Relaxed surfaces of VAlO3 (R-3)

Miller indices refer to the conventional cell with roughly a = 4.9 Å, c = 13.4 Å. A slab's termination, or an adsorbate's site, needn't be the most stable one. Unless it was free, the lattice is the bulk crystal's, which may come from another functional.

A (10-14) slab (8 Al, 24 O and 8 V atoms, net moment 0.8 μB), relaxed in r2SCAN:
40
Lattice="4.8784 0 0 0 7.2152 0 0 0 25.2791" pbc="T T F"
O 1.616 6.316 7.337
O 4.117 0.308 8.148
O 0.697 3.471 8.132
V 4.865 5.527 8.322
Al 0.035 1.82 8.629
V 2.417 6.79 8.697
O 1.707 1.415 9.11
Al 2.212 3.299 9.107
O 3.07 4.904 9.128
O 3.813 2.468 9.881
O 0.976 6.074 10.022
O 1.683 3.485 10.84
O 3.265 6.974 10.812
Al 2.426 5.237 11.006
V 2.48 1.493 11.073
V 4.818 3.002 11.648
Al 0.023 6.576 11.554
O 0.708 1.075 11.838
O 4.058 4.775 11.756
O 1.48 5.727 12.507
O 3.415 2.092 12.762
O 4.228 6.785 13.443
O 0.825 3.081 13.522
V 0.059 4.858 13.637
Al 0.008 1.273 13.741
V 2.426 6.302 14.215
Al 2.457 2.599 14.252
O 1.64 0.9 14.497
O 3.201 4.318 14.458
O 3.914 1.789 15.26
O 1.047 5.358 15.416
O 1.738 2.933 16.206
Al 2.632 4.515 16.178
O 3.166 6.357 16.22
V 2.412 0.991 16.496
Al 4.838 6.001 16.655
V 4.813 2.363 16.966
O 0.739 0.332 17.102
O 4.184 4.298 17.14
O 3.363 1.578 17.85
